Relaxed crystal structures

RbSbCl2F2 (P21/m), relaxed in r2SCAN:
{"group": "P2_1/m", "cell": {"a": 4.485, "b": 8.678, "c": 8.275, "beta": 107.31}, "sites": [["Rb", "2e", 0.4116, 0.75, 0.4067], ["Sb", "2e", 0.7752, 0.25, 0.1402], ["F", "2e", -0.0227, 0.25, 0.3843], ["F", "2e", 0.3839, 0.25, 0.2035], ["Cl", "4f", 0.7993, 0.9555, 0.1957]]}

RbSbBr2F2 (P21/m), relaxed in r2SCAN:
{"group": "P2_1/m", "cell": {"a": 4.535, "b": 9.145, "c": 8.488, "beta": 106.36}, "sites": [["Rb", "2e", 0.4294, 0.75, 0.4278], ["Sb", "2e", 0.7777, 0.25, 0.1391], ["F", "2e", 0.9718, 0.25, 0.3762], ["F", "2e", 0.3885, 0.25, 0.2001], ["Br", "4f", 0.8102, 0.9528, 0.1975]]}

RbSbCl3F (P21/m), relaxed in r2SCAN:
{"group": "P2_1/m", "cell": {"a": 5.681, "b": 8.544, "c": 8.81, "beta": 109.38}, "sites": [["Rb", "2e", 0.1451, 0.75, 0.2786], ["Sb", "2e", 0.59, 0.25, 0.1615], ["F", "2e", 0.7088, 0.25, 0.3949], ["Cl", "2e", 0.1537, 0.25, 0.1399], ["Cl", "4f", 0.6104, 0.9505, 0.2119]]}

KSbCl2F2 (P21/m), relaxed in r2SCAN:
{"group": "P2_1/m", "cell": {"a": 4.322, "b": 8.612, "c": 8, "beta": 106.56}, "sites": [["K", "2e", 0.4254, 0.75, 0.4055], ["Sb", "2e", 0.7927, 0.25, 0.1434], ["F", "2e", 0.9731, 0.25, 0.397], ["F", "2e", 0.3765, 0.25, 0.2101], ["Cl", "4f", 0.8196, 0.953, 0.2001]]}
